Relaxed point defects in GeGa2Se2Si (R3m)

Each is one defect in a periodic cell, named by the atoms that it adds and removes. Nearby atoms may have rearranged, and its site needn't be the most stable one. Unless it was free, the lattice is the bulk crystal's, which may come from another functional.

Se in place of one Ga atom (Ga15Ge8Se17Si8, charge -1), relaxed in r2SCAN+rVV10:
48
Lattice="1.9156 -9.9536 0 -9.5778 -3.3179 0 0 -4.4238 -11.1305" pbc="T T T"
Se -7.288 -15.113 -9.75
Se -2.159 -11.988 -9.733
Se -5.791 -12.001 -9.478
Se -0.019 -8.851 -9.472
Se -7.734 -8.772 -9.457
Se -3.895 -8.741 -9.48
Se -3.793 -15.426 -9.441
Se -1.996 -5.697 -9.354
Ga -3.8 -13.136 -8.47
Ga -1.983 -10.006 -8.462
Ga -7.621 -13.196 -8.403
Ga -5.771 -9.852 -8.37
Ga -7.741 -6.508 -8.405
Ga 0.014 -6.682 -8.333
Ga -3.949 -6.643 -8.266
Se 0.501 -13.536 -8.206
Si -3.845 -13.252 -6.059
Si -1.932 -9.971 -6.054
Si -7.661 -13.28 -6.014
Si -5.769 -9.946 -5.976
Si -7.688 -6.636 -6.001
Si -3.864 -6.672 -5.906
Si 0.01 -6.648 -5.942
Si -1.877 -3.44 -5.919
Ge -0.005 -11.108 -5.252
Ge -5.74 -14.379 -5.179
Ge -3.836 -11.061 -5.174
Ge -3.88 -4.434 -5.167
Ge -7.658 -11.089 -5.13
Ge -5.801 -7.754 -5.111
Ge -1.911 -7.777 -5.148
Ge 0.054 -4.462 -5.049
Ga -0.007 -11.106 -2.8
Ga -7.658 -11.085 -2.699
Ga -3.844 -11.069 -2.744
Ga -5.792 -7.773 -2.684
Ga -1.925 -7.784 -2.715
Ga 0.036 -4.453 -2.652
Ga -7.66 -4.438 -2.746
Ga -3.844 -4.424 -2.735
Se -5.728 -12.201 -1.603
Se -3.85 -8.878 -1.599
Se 0.005 -8.915 -1.623
Se -1.928 -5.55 -1.624
Se -5.751 -5.541 -1.602
Se -3.826 -2.217 -1.623
Se -0.007 -2.21 -1.609
Se -7.669 -8.893 -1.524

Se in place of one Ga atom (Ga15Ge8Se17Si8, charge -3), relaxed in r2SCAN+rVV10:
48
Lattice="1.9156 -9.9536 0 -9.5778 -3.3179 0 0 -4.4238 -11.1305" pbc="T T T"
Se -2.461 -11.899 -10.012
Se -7.2 -15.291 -9.922
Se -1.852 -5.733 -9.627
Se 0.001 -8.97 -9.457
Se -3.706 -15.477 -9.432
Se -7.659 -8.875 -9.433
Se -5.914 -12.156 -9.315
Se -3.845 -8.81 -9.34
Ga -3.8 -13.175 -8.52
Ga -7.676 -6.563 -8.506
Ga -7.801 -13.585 -8.364
Ga -1.853 -10.225 -8.406
Ga -0.06 -6.7 -8.435
Ga -3.677 -6.578 -8.375
Ga -5.729 -9.96 -8.344
Se -0.218 -12.662 -7.853
Si -3.775 -13.272 -6.09
Si -7.672 -6.625 -6.097
Si -7.7 -13.342 -5.968
Si -5.74 -9.963 -5.959
Si -1.87 -9.993 -5.992
Si 0.001 -6.653 -6.025
Si -3.789 -6.611 -5.974
Si -1.924 -3.236 -5.74
Ge -5.702 -14.382 -5.226
Ge -7.668 -11.099 -5.181
Ge -3.801 -11.087 -5.177
Ge -5.751 -7.717 -5.22
Ge 0.039 -4.435 -5.181
Ge -1.895 -7.772 -5.149
Ge -3.843 -4.424 -5.082
Ge -0.002 -11.003 -4.905
Ga -3.813 -11.113 -2.761
Ga -5.771 -7.732 -2.781
Ga -7.625 -4.472 -2.789
Ga 0.051 -4.432 -2.769
Ga -7.693 -11.099 -2.732
Ga -1.898 -7.763 -2.711
Ga -3.878 -4.421 -2.674
Ga -0.005 -10.99 -2.519
Se -5.733 -12.223 -1.662
Se -3.867 -8.887 -1.676
Se -7.64 -8.869 -1.618
Se -1.898 -5.507 -1.65
Se 0.061 -2.239 -1.595
Se -5.763 -5.572 -1.549
Se -3.859 -2.223 -1.51
Se 0.001 -8.776 -1.437

Se in place of one Ga atom (Ga15Ge8Se17Si8, charge -2, atomic moments summing to 0.6 μB), loosely relaxed in r2SCAN+rVV10:
48
Lattice="1.9156 -9.9536 0 -9.5778 -3.3179 0 0 -4.4238 -11.1305" pbc="T T T"
Se -7.261 -15.332 -9.811
Se -2.312 -12.013 -9.807
Se -1.871 -5.752 -9.667
Se -3.733 -15.489 -9.456
Se 0.005 -8.959 -9.482
Se -7.666 -8.863 -9.454
Se -5.864 -12.142 -9.387
Se -3.869 -8.829 -9.397
Ga -3.855 -13.23 -8.458
Ga -0.069 -6.687 -8.456
Ga -7.641 -6.591 -8.456
Ga -7.743 -13.468 -8.366
Ga -1.906 -10.094 -8.408
Ga -5.748 -9.954 -8.351
Ga -3.686 -6.594 -8.409
Se 0.002 -12.678 -7.966
Si -7.669 -6.634 -6.054
Si -7.698 -13.313 -5.964
Si -3.825 -13.277 -6.045
Si -5.746 -9.96 -5.966
Si -1.887 -9.994 -5.987
Si -0.011 -6.658 -6.043
Si -3.8 -6.629 -6.01
Si -1.916 -3.234 -5.784
Ge -5.737 -14.388 -5.184
Ge -7.675 -11.077 -5.174
Ge -3.818 -11.081 -5.161
Ge -1.906 -7.771 -5.159
Ge -5.744 -7.724 -5.202
Ge 0.026 -4.449 -5.178
Ge -3.847 -4.429 -5.142
Ge -0.004 -11.003 -4.934
Ga -5.756 -7.739 -2.768
Ga -7.647 -4.469 -2.753
Ga 0.017 -4.43 -2.755
Ga -7.691 -11.076 -2.73
Ga -3.826 -11.102 -2.739
Ga -1.906 -7.769 -2.718
Ga -3.851 -4.42 -2.716
Ga -0.012 -11.003 -2.537
Se -5.748 -12.21 -1.642
Se -7.651 -8.851 -1.624
Se -3.856 -8.878 -1.642
Se -5.74 -5.558 -1.582
Se -1.909 -5.53 -1.637
Se 0.038 -2.243 -1.578
Se 0.001 -8.784 -1.469
Se -3.862 -2.237 -1.532

Se in place of one Ge atom (Ga16Ge7Se17Si8, charge -2), relaxed in r2SCAN+rVV10:
48
Lattice="1.9156 -9.9536 0 -9.5778 -3.3179 0 0 -4.4238 -11.1305" pbc="T T T"
Se -3.767 -15.386 -9.695
Se -7.683 -15.46 -9.493
Se -1.964 -12.09 -9.474
Se -7.644 -8.852 -9.486
Se -0.007 -8.879 -9.53
Se -1.923 -5.513 -9.511
Se -5.742 -12.15 -9.433
Se -3.849 -8.819 -9.436
Ga -7.667 -13.262 -8.361
Ga -0.063 -13.241 -8.415
Ga -0.009 -6.667 -8.423
Ga -7.663 -6.621 -8.381
Ga -3.902 -6.554 -8.389
Ga -3.804 -13.323 -8.342
Ga -5.746 -9.933 -8.317
Ga -1.905 -9.905 -8.306
Si -6.555 -6.063 -6.358
Se 0.224 -4.309 -6.07
Si -7.653 -13.279 -5.967
Si -4.021 -6.614 -5.996
Si -0.043 -6.626 -6.042
Si -1.923 -3.369 -6.037
Si -3.747 -13.266 -5.927
Si -5.74 -9.991 -5.93
Si -1.843 -9.867 -5.902
Ge -5.72 -14.333 -5.106
Ge -7.692 -11.055 -5.134
Ge 0.046 -11.121 -5.123
Ge -3.752 -11.024 -5.145
Ge -1.993 -7.612 -5.099
Ge -5.813 -7.843 -5.003
Ge -3.76 -4.475 -5.042
Ga -0.313 -4.553 -2.984
Ga -7.716 -11.051 -2.686
Ga -3.853 -11.098 -2.713
Ga 0.018 -11.121 -2.679
Ga -7.767 -4.504 -2.688
Ga -5.85 -7.84 -2.589
Ga -2.013 -7.724 -2.636
Ga -3.814 -4.545 -2.602
Se -5.777 -12.212 -1.632
Se -0.055 -8.886 -1.612
Se -5.833 -5.572 -1.581
Se -3.847 -2.27 -1.6
Se -7.765 -8.911 -1.544
Se -3.884 -8.938 -1.535
Se -0.042 -2.23 -1.529
Se -2.132 -5.699 -1.3

Se in place of one Ge atom (Ga16Ge7Se17Si8, charge -4), loosely relaxed in r2SCAN+rVV10:
48
Lattice="1.9156 -9.9536 0 -9.5778 -3.3179 0 0 -4.4238 -11.1305" pbc="T T T"
Se -3.729 -15.346 -9.69
Se -2.026 -12.077 -9.558
Se -0.044 -8.944 -9.621
Se -7.669 -8.805 -9.632
Se -7.671 -15.459 -9.479
Se -5.795 -12.098 -9.495
Se -3.92 -8.778 -9.499
Se -1.959 -5.489 -9.542
Ga -0.095 -6.667 -8.651
Ga -7.58 -6.474 -8.65
Ga -3.809 -6.528 -8.451
Ga -7.67 -13.309 -8.436
Ga -3.802 -13.184 -8.432
Ga -2 -9.987 -8.433
Ga -5.824 -9.882 -8.425
Ga -0.194 -13.159 -6.853
Si -7.668 -6.622 -6.299
Si -0.013 -6.603 -6.291
Si -3.923 -6.573 -6.058
Si -3.865 -13.319 -6.021
Si -7.754 -13.218 -6.041
Si -5.806 -9.917 -6.047
Si -1.894 -9.88 -6.024
Si -0.145 -4.316 -5.95
Ge -0.024 -11.201 -5.359
Ge -5.85 -14.42 -5.285
Ge -3.855 -11.042 -5.31
Ge -1.931 -7.612 -5.291
Ge -3.72 -4.339 -5.338
Ge -7.742 -10.995 -5.23
Ge -5.83 -7.703 -5.228
Se -8.92 -8.064 -3.847
Ga -3.895 -11.048 -2.886
Ga -0.068 -10.998 -2.908
Ga -3.95 -4.473 -2.901
Ga -7.766 -10.954 -2.768
Ga -5.927 -7.777 -2.77
Ga -1.915 -7.602 -2.834
Ga -7.814 -4.562 -2.838
Se -5.793 -12.213 -1.811
Se -3.838 -8.829 -1.793
Se -3.905 -2.209 -1.796
Se -0.082 -8.722 -1.645
Se -5.936 -5.591 -1.639
Ga -0.084 -4.418 -1.639
Se -2.233 -5.573 -1.418
Se -0.161 -1.971 -1.441
Se -7.455 -9.028 -1.23

Se in place of one Ge atom (Ga16Ge7Se17Si8, charge -1, atomic moments summing to 0.4 μB), loosely relaxed in r2SCAN+rVV10:
48
Lattice="1.9156 -9.9536 0 -9.5778 -3.3179 0 0 -4.4238 -11.1305" pbc="T T T"
Se -3.732 -15.373 -9.609
Se -1.969 -12.053 -9.56
Se 0.007 -8.843 -9.56
Se -7.65 -15.414 -9.485
Se -5.727 -12.106 -9.451
Se -7.652 -8.801 -9.473
Se -1.906 -5.49 -9.488
Se -3.847 -8.77 -9.447
Ga -0.063 -13.192 -8.472
Ga -7.554 -6.53 -8.485
Ga -7.662 -13.201 -8.363
Ga -3.784 -13.226 -8.363
Ga -1.897 -9.878 -8.361
Ga 0.006 -6.649 -8.39
Ga -5.741 -9.9 -8.33
Ga -3.834 -6.556 -8.345
Si -7.444 -6.424 -6.126
Si -2.057 -3.204 -6.103
Si -7.661 -13.213 -5.964
Si -3.766 -13.241 -5.956
Si -1.901 -9.906 -5.955
Si -0.053 -6.718 -6.005
Se 0.06 -4.304 -6.017
Si -5.75 -9.929 -5.941
Si -3.847 -6.619 -5.94
Ge -5.724 -14.291 -5.126
Ge -7.674 -11.006 -5.079
Ge -3.801 -11.036 -5.145
Ge 0.017 -11.027 -5.117
Ge -5.766 -7.728 -5.08
Ge -1.943 -7.712 -5.05
Ge -3.786 -4.432 -5.06
Ga -0.092 -4.879 -2.98
Ga -3.845 -11.138 -2.711
Ga 0.033 -11.144 -2.683
Ga -7.732 -4.534 -2.704
Ga -7.651 -11.061 -2.628
Ga -5.815 -7.837 -2.625
Ga -1.98 -7.758 -2.599
Ga -3.82 -4.522 -2.614
Se -0.016 -2.373 -1.689
Se -5.741 -12.274 -1.605
Se -3.867 -8.957 -1.571
Se -0.005 -8.906 -1.595
Se -5.804 -5.589 -1.591
Se -3.832 -2.263 -1.593
Se -7.581 -8.969 -1.405
Se -2.118 -5.683 -1.348

Se in place of one Ge atom (Ga16Ge7Se17Si8, charge -5, atomic moments summing to 0.6 μB), loosely relaxed in r2SCAN+rVV10:
48
Lattice="1.9156 -9.9536 0 -9.5778 -3.3179 0 0 -4.4238 -11.1305" pbc="T T T"
Se -3.757 -15.368 -9.722
Se -7.685 -8.818 -9.663
Se -3.921 -8.789 -9.568
Se -1.946 -5.568 -9.624
Se -5.798 -12.103 -9.543
Se -1.958 -12.114 -9.519
Se -0.031 -8.971 -9.453
Se -7.687 -15.483 -9.449
Ga -7.595 -6.51 -8.657
Ga -0.087 -6.643 -8.612
Ga -3.8 -13.187 -8.493
Ga -5.816 -9.894 -8.477
Ga -3.802 -6.539 -8.507
Ga -7.631 -13.35 -8.408
Ga -2.047 -10.014 -8.431
Ga -0.109 -13.201 -6.475
Si -7.633 -6.632 -6.303
Si 0.003 -6.601 -6.268
Si -3.913 -13.285 -6.096
Si -5.811 -9.906 -6.101
Si -1.979 -9.85 -6.067
Si -3.936 -6.576 -6.126
Si -7.714 -13.209 -6.042
Si -0.034 -4.355 -5.752
Ge -0.068 -11.05 -5.351
Ge -5.829 -14.431 -5.301
Ge -3.89 -11.038 -5.309
Ge -1.949 -7.593 -5.34
Ge -3.858 -4.369 -5.318
Ge -7.714 -10.997 -5.237
Ge -5.802 -7.712 -5.239
Se -8.877 -8.078 -3.625
Ga -3.926 -11.035 -2.89
Ga -0.12 -10.901 -2.919
Ga -1.953 -7.525 -2.911
Ga -7.855 -4.563 -2.895
Ga -4.063 -4.487 -2.896
Ga -7.705 -10.935 -2.787
Ga -5.947 -7.83 -2.791
Se -5.754 -12.266 -1.873
Se -3.783 -8.823 -1.878
Se -3.924 -2.202 -1.842
Se -0.117 -8.636 -1.749
Se -6.015 -5.627 -1.687
Se -2.365 -5.574 -1.578
Se -0.21 -1.738 -1.578
Se -7.12 -9.23 -1.199
Ga -0.01 -4.369 -1.236

Se in place of one Si atom (Ga16Ge8Se17Si7, charge -2), loosely relaxed in r2SCAN+rVV10:
48
Lattice="1.9156 -9.9536 0 -9.5778 -3.3179 0 0 -4.4238 -11.1305" pbc="T T T"
Se -2.073 -12.002 -9.814
Se -7.387 -15.313 -9.728
Se -1.888 -5.459 -9.55
Se -3.809 -15.43 -9.421
Se -5.643 -12.073 -9.41
Se -7.641 -8.788 -9.429
Se 0.041 -8.757 -9.44
Se -3.817 -8.672 -9.426
Ga 0.079 -12.978 -9.073
Ga -7.582 -13.207 -8.396
Ga -1.909 -9.922 -8.435
Ga -3.688 -13.223 -8.273
Ga -5.692 -9.858 -8.316
Ga -7.646 -6.584 -8.261
Ga 0.01 -6.518 -8.27
Ga -3.787 -6.456 -8.238
Se -0.392 -12.883 -6.774
Si -7.586 -13.274 -6.001
Si -1.953 -9.922 -6.035
Si -3.675 -13.38 -5.858
Si -5.717 -9.93 -5.933
Si -7.82 -6.718 -5.873
Si -0.045 -6.509 -5.873
Si -3.838 -6.481 -5.832
Ge 0.002 -11.007 -5.292
Ge -5.685 -14.431 -5.159
Ge -3.809 -11.12 -5.171
Ge -7.682 -11.031 -5.184
Ge -1.948 -7.731 -5.163
Ge -5.776 -7.694 -5.143
Ge -0.365 -4.272 -5.063
Ge -3.58 -4.333 -4.842
Ga -0.023 -11.425 -2.854
Ga -7.643 -11.172 -2.747
Ga -3.804 -11.155 -2.739
Ga -5.812 -7.839 -2.682
Ga -1.927 -7.812 -2.728
Ga -7.692 -4.576 -2.714
Ga 0.12 -4.62 -2.719
Ga -4.018 -4.671 -2.513
Se 0.012 -9.074 -1.784
Se -5.717 -12.288 -1.648
Se -3.838 -8.947 -1.628
Se -3.853 -2.313 -1.552
Se -0.029 -2.336 -1.587
Se -7.587 -9.061 -1.473
Se -1.901 -5.669 -1.532
Se -5.965 -5.747 -1.364

Se in place of one Si atom (Ga16Ge8Se17Si7, charge -4), loosely relaxed in r2SCAN+rVV10:
48
Lattice="1.9156 -9.9536 0 -9.5778 -3.3179 0 0 -4.4238 -11.1305" pbc="T T T"
Se -2.276 -11.88 -9.855
Se -1.852 -5.88 -9.826
Se -7.359 -15.29 -9.661
Ga -0.029 -13.213 -9.535
Se -3.772 -15.444 -9.39
Se 0.046 -8.863 -9.405
Se -7.643 -8.819 -9.382
Se -5.742 -12.135 -9.31
Se -3.863 -8.726 -9.283
Ga -3.63 -13.224 -8.274
Ga -1.925 -9.961 -8.334
Ga -7.646 -6.586 -8.267
Ga -0.031 -6.607 -8.31
Ga -7.643 -13.28 -8.24
Ga -5.716 -9.927 -8.245
Ga -3.668 -6.344 -8.223
Se -0.527 -13.506 -7.25
Si -3.715 -13.365 -5.869
Si -1.775 -10.076 -5.927
Si -5.754 -9.986 -5.865
Si -7.832 -6.692 -5.878
Si -0.057 -6.49 -5.897
Si -7.771 -13.35 -5.847
Si -3.803 -6.593 -5.834
Ge -5.734 -14.389 -5.159
Ge 0.029 -11.528 -5.174
Ge -5.795 -7.719 -5.164
Ge -0.454 -4.182 -5.186
Ge -7.745 -11.068 -5.13
Ge -3.774 -11.106 -5.149
Ge -1.877 -7.827 -5.14
Ge -3.584 -4.368 -5.005
Ga 0.025 -10.999 -2.763
Ga 0.13 -4.438 -2.816
Ga -3.773 -11.104 -2.727
Ga -7.67 -11.042 -2.662
Ga -5.768 -7.738 -2.706
Ga -1.886 -7.708 -2.679
Ga -7.662 -4.493 -2.718
Ga -3.873 -4.449 -2.611
Se -5.717 -12.199 -1.632
Se -3.827 -8.869 -1.63
Se -1.879 -5.517 -1.567
Se 0.039 -2.226 -1.555
Se -7.58 -8.882 -1.486
Se -5.806 -5.595 -1.465
Se -3.837 -2.206 -1.517
Se 0.02 -8.771 -1.394

Se in place of one Si atom (Ga16Ge8Se17Si7, charge -6), loosely relaxed in r2SCAN+rVV10:
48
Lattice="1.9156 -9.9536 0 -9.5778 -3.3179 0 0 -4.4238 -11.1305" pbc="T T T"
Se -7.476 -15.464 -9.727
Se -2.037 -12.171 -9.636
Se -5.78 -12.137 -9.627
Se -3.781 -8.828 -9.615
Se -3.768 -15.45 -9.529
Se -7.629 -8.857 -9.505
Se -0.011 -8.949 -9.531
Se -1.843 -5.383 -9.204
Ga -7.624 -13.424 -8.526
Ga -3.828 -13.199 -8.45
Ga -1.939 -10.108 -8.463
Ga -5.663 -9.962 -8.504
Ga -7.674 -6.568 -8.463
Ga -3.748 -6.628 -8.451
Ga -0.014 -6.706 -8.409
Ga 0.024 -12.771 -6.462
Si -7.661 -13.331 -6.159
Si -3.889 -13.36 -6.057
Si -5.629 -9.954 -6.122
Si -1.862 -9.991 -6.089
Si -7.693 -6.739 -6.078
Si -3.863 -6.58 -6.098
Si 0.069 -6.686 -6.045
Ge -0.146 -4.421 -5.376
Ge -3.711 -4.335 -5.439
Ge -7.528 -11.11 -5.347
Ge -5.714 -7.769 -5.309
Ge -1.962 -7.735 -5.305
Ge -5.812 -14.475 -5.231
Ge -3.769 -11.137 -5.233
Ge 0.068 -9.96 -4.676
Se -0.077 -12.113 -3.754
Ga -3.835 -4.362 -3.003
Ga -7.828 -11.256 -2.948
Ga -5.789 -7.893 -2.901
Ga 0.068 -4.424 -2.924
Ga -3.908 -11.254 -2.796
Ga -1.912 -7.728 -2.849
Ga -7.685 -4.656 -2.788
Se -5.635 -5.729 -1.862
Se -5.934 -12.335 -1.808
Se -7.599 -9.065 -1.827
Se -3.85 -8.963 -1.789
Se -1.939 -5.458 -1.815
Se -0.085 -8.535 -1.491
Se -4.528 -2.693 -1.367
Se -9.038 -5.958 -1.329
Ga -2.032 -1.373 -1.155

Se in place of one Si atom (Ga16Ge8Se17Si7, charge -1, atomic moments summing to 0.5 μB), relaxed in r2SCAN+rVV10:
48
Lattice="1.9156 -9.9536 0 -9.5778 -3.3179 0 0 -4.4238 -11.1305" pbc="T T T"
Se -7.411 -15.301 -9.769
Se -2.027 -12.021 -9.71
Se -1.892 -5.444 -9.56
Se -7.644 -8.777 -9.458
Se 0.041 -8.764 -9.476
Se -3.804 -15.421 -9.444
Se -5.63 -12.075 -9.406
Se -3.815 -8.674 -9.436
Ga 0.1 -12.987 -8.994
Ga -7.581 -13.209 -8.417
Ga -1.905 -9.889 -8.43
Ga -3.714 -13.241 -8.262
Ga -5.699 -9.849 -8.33
Ga -7.665 -6.562 -8.338
Ga -3.791 -6.461 -8.256
Ga 0.007 -6.528 -8.344
Se 0.011 -13.055 -6.625
Si -7.584 -13.276 -6.02
Si -1.949 -9.954 -6.035
Si -0.044 -6.603 -5.952
Si -5.722 -9.928 -5.946
Si -7.735 -6.671 -5.943
Si -3.669 -13.37 -5.845
Si -3.836 -6.5 -5.849
Ge 0.022 -11.013 -5.284
Ge -3.82 -11.112 -5.153
Ge -7.67 -11.044 -5.195
Ge -1.952 -7.756 -5.161
Ge -5.689 -14.413 -5.144
Ge -5.761 -7.705 -5.131
Ge -0.099 -4.414 -5.054
Ge -3.602 -4.361 -4.838
Ga -0.081 -11.36 -2.838
Ga -7.692 -11.163 -2.762
Ga -3.832 -11.129 -2.72
Ga -5.835 -7.81 -2.675
Ga -1.959 -7.812 -2.723
Ga -7.705 -4.558 -2.7
Ga -0.036 -4.563 -2.646
Ga -4.07 -4.636 -2.509
Se -0.025 -9.043 -1.757
Se -5.76 -12.263 -1.654
Se -3.875 -8.921 -1.61
Se -0.075 -2.314 -1.598
Se -7.676 -9.015 -1.548
Se -1.952 -5.662 -1.513
Se -3.883 -2.297 -1.54
Se -5.993 -5.733 -1.346

Se in place of one Si atom (Ga16Ge8Se17Si7, charge -3, atomic moments summing to 0.6 μB), loosely relaxed in r2SCAN+rVV10:
48
Lattice="1.9156 -9.9536 0 -9.5778 -3.3179 0 0 -4.4238 -11.1305" pbc="T T T"
Se -2.329 -11.91 -9.842
Se -7.242 -15.261 -9.739
Se -1.883 -5.687 -9.566
Ga 0.03 -13.03 -9.482
Se -3.757 -15.441 -9.383
Se -5.758 -12.088 -9.357
Se -7.658 -8.811 -9.391
Se 0.028 -8.85 -9.404
Se -3.873 -8.711 -9.362
Ga -1.939 -9.977 -8.385
Ga -7.638 -13.302 -8.323
Ga -3.756 -13.198 -8.295
Ga -5.726 -9.896 -8.272
Ga -7.635 -6.575 -8.268
Ga -0.002 -6.604 -8.262
Ga -3.761 -6.516 -8.215
Se -0.24 -12.782 -7.081
Si -1.926 -9.945 -5.986
Si -3.677 -13.359 -5.888
Si -7.621 -13.297 -5.934
Si -5.724 -9.933 -5.887
Si -7.796 -6.712 -5.881
Si -0.03 -6.523 -5.86
Si -3.804 -6.478 -5.814
Ge -0.003 -11.119 -5.253
Ge -5.673 -14.425 -5.149
Ge -3.807 -11.116 -5.14
Ge -7.687 -11.048 -5.128
Ge -5.76 -7.684 -5.119
Ge -1.922 -7.746 -5.113
Ge -0.376 -4.249 -5.143
Ge -3.487 -4.243 -5.006
Ga -0.024 -11.321 -2.777
Ga 0.102 -4.591 -2.784
Ga -3.799 -11.156 -2.711
Ga -7.647 -11.143 -2.683
Ga -5.801 -7.808 -2.661
Ga -1.922 -7.79 -2.673
Ga -7.669 -4.557 -2.707
Ga -3.976 -4.608 -2.655
Se -5.718 -12.279 -1.607
Se 0.011 -9.011 -1.617
Se -3.846 -8.943 -1.599
Se -1.903 -5.613 -1.558
Se -0.001 -2.327 -1.586
Se -7.613 -8.998 -1.472
Se -3.853 -2.31 -1.53
Se -5.889 -5.689 -1.396

Se in place of one Si atom (Ga16Ge8Se17Si7, charge -5, atomic moments summing to 0.6 μB), loosely relaxed in r2SCAN+rVV10:
48
Lattice="1.9156 -9.9536 0 -9.5778 -3.3179 0 0 -4.4238 -11.1305" pbc="T T T"
Se -1.841 -6.145 -9.887
Se -2.274 -11.861 -9.768
Ga -0.004 -13.365 -9.715
Se -7.341 -15.296 -9.544
Se -3.725 -15.39 -9.37
Se -7.64 -8.788 -9.364
Se -5.774 -12.114 -9.28
Se 0.079 -8.92 -9.348
Se -3.883 -8.683 -9.233
Ga -3.69 -13.17 -8.27
Ga -5.7 -9.895 -8.25
Ga -1.973 -9.927 -8.317
Ga -0.037 -6.628 -8.329
Ga -7.624 -13.301 -8.176
Ga -7.582 -6.555 -8.239
Ga -3.565 -6.103 -8.143
Se -2.361 -3.833 -7.376
Si -3.692 -13.326 -5.862
Si -5.755 -9.952 -5.874
Si -1.788 -10.023 -5.921
Si -7.799 -6.672 -5.857
Si -0.056 -6.468 -5.92
Si -7.759 -13.319 -5.794
Si -3.853 -6.539 -5.806
Ge 0.017 -11.517 -5.263
Ge -1.913 -7.764 -5.181
Ge -0.439 -4.165 -5.207
Ge -5.703 -14.363 -5.138
Ge -3.783 -11.066 -5.139
Ge -7.732 -11.026 -5.135
Ge -5.794 -7.712 -5.104
Ge -3.541 -4.297 -4.996
Ga -0.005 -11.102 -2.844
Ga 0.117 -4.478 -2.829
Ga -3.792 -11.096 -2.717
Ga -7.661 -11.027 -2.692
Ga -1.908 -7.689 -2.741
Ga -7.646 -4.5 -2.702
Ga -5.799 -7.751 -2.644
Ga -3.938 -4.487 -2.619
Se -5.733 -12.196 -1.617
Se -3.818 -8.861 -1.617
Se 0.002 -8.837 -1.597
Se -1.888 -5.529 -1.574
Se 0.017 -2.228 -1.6
Se -3.85 -2.205 -1.53
Se -7.607 -8.913 -1.435
Se -5.862 -5.624 -1.381

Se in place of one Si atom (Ga32Ge16Se33Si15, charge +2), relaxed in r2SCAN+rVV10:
96
Lattice="7.6623 -4.4238 -11.1305 0 8.8476 -11.1305 7.6623 4.4238 11.1305" pbc="T T T"
Si 7.665 2.212 -17.137
Si 5.757 5.526 -17.136
Si 9.58 5.53 -17.134
Ge 7.67 4.42 -16.292
Ga 5.743 1.1 -13.859
Ga 3.841 4.395 -13.858
Ga 7.671 4.41 -13.868
Ga 5.767 7.737 -13.858
Ga 9.574 7.736 -13.858
Ga 7.661 -2.239 -13.812
Ga 1.913 7.733 -13.813
Ga 13.428 7.742 -13.806
Se 7.668 -0.013 -12.763
Se 3.839 6.622 -12.761
Se 11.502 6.625 -12.761
Se 5.758 3.307 -12.741
Se 9.582 3.306 -12.743
Se 7.67 6.621 -12.742
Se 7.662 -2.2 -9.513
Se 5.745 1.12 -9.52
Se 9.571 1.124 -9.52
Se 3.829 4.433 -9.515
Se 7.653 4.437 -9.518
Se 11.48 4.434 -9.521
Se 5.745 7.748 -9.515
Se 9.571 7.745 -9.52
Se 1.915 7.752 -9.513
Se 13.406 7.75 -9.515
Ga 3.872 -0.021 -8.401
Ga 7.658 0.01 -8.394
Ga 11.445 -0.016 -8.403
Ga 5.746 3.333 -8.386
Ga 9.562 3.337 -8.389
Ga 1.91 3.373 -8.395
Ga 13.401 3.377 -8.405
Ga 3.824 6.648 -8.388
Ga 7.656 6.64 -8.384
Ga 11.492 6.648 -8.395
Si 3.874 0.028 -6.021
Si 7.667 0.011 -6.008
Si 11.459 0.043 -6.024
Si 1.951 3.326 -6.015
Si 5.749 3.325 -6.001
Si 9.558 3.331 -6.003
Si 13.354 3.328 -6.026
Si 3.838 6.634 -6.002
Si 7.659 6.632 -5.999
Si 11.488 6.628 -6.007
Si 5.758 9.92 -6.014
Si 9.576 9.902 -6.022
Ge 5.767 -1.12 -5.153
Ge 9.575 -1.115 -5.153
Ge 7.657 2.214 -5.159
Ge 1.914 5.538 -5.158
Ge 5.747 5.53 -5.157
Ge 9.575 5.534 -5.157
Ge 13.417 5.537 -5.154
Ge 3.824 8.846 -5.155
Ge 11.518 8.838 -5.153
Ge 3.844 2.218 -5.145
Ge 11.465 2.228 -5.144
Ge 7.664 8.835 -5.145
Ga 3.853 2.212 -2.722
Ga 7.666 2.205 -2.734
Ga 11.477 2.216 -2.719
Ga 1.934 5.524 -2.734
Ga 5.753 5.517 -2.733
Ga 9.581 5.518 -2.733
Ga 3.838 8.82 -2.731
Ga 7.667 8.816 -2.722
Se 1.922 1.096 -1.613
Se 5.753 1.097 -1.611
Se 9.577 1.097 -1.611
Se 13.403 1.102 -1.602
Se 3.837 4.415 -1.609
Se 7.667 4.415 -1.617
Se 11.496 4.419 -1.608
Se 5.752 7.729 -1.608
Se 9.584 7.73 -1.609
Se 7.669 11.044 -1.609
Se 3.819 2.215 1.608
Se 11.504 2.211 1.606
Se 9.602 5.548 1.647
Se 5.719 5.551 1.648
Se 7.658 8.866 1.61
Se 7.662 2.191 1.651
Ga 7.66 4.432 2.532
Ga 1.9 1.108 2.741
Ga 5.699 1.09 2.737
Ga 9.621 1.088 2.729
Ga 13.422 1.107 2.739
Ga 7.66 11.086 2.738
Se 7.683 4.413 5.103
Ge 9.728 3.23 6.007
Ge 5.612 3.258 6.012
Ge 7.646 6.781 6.008
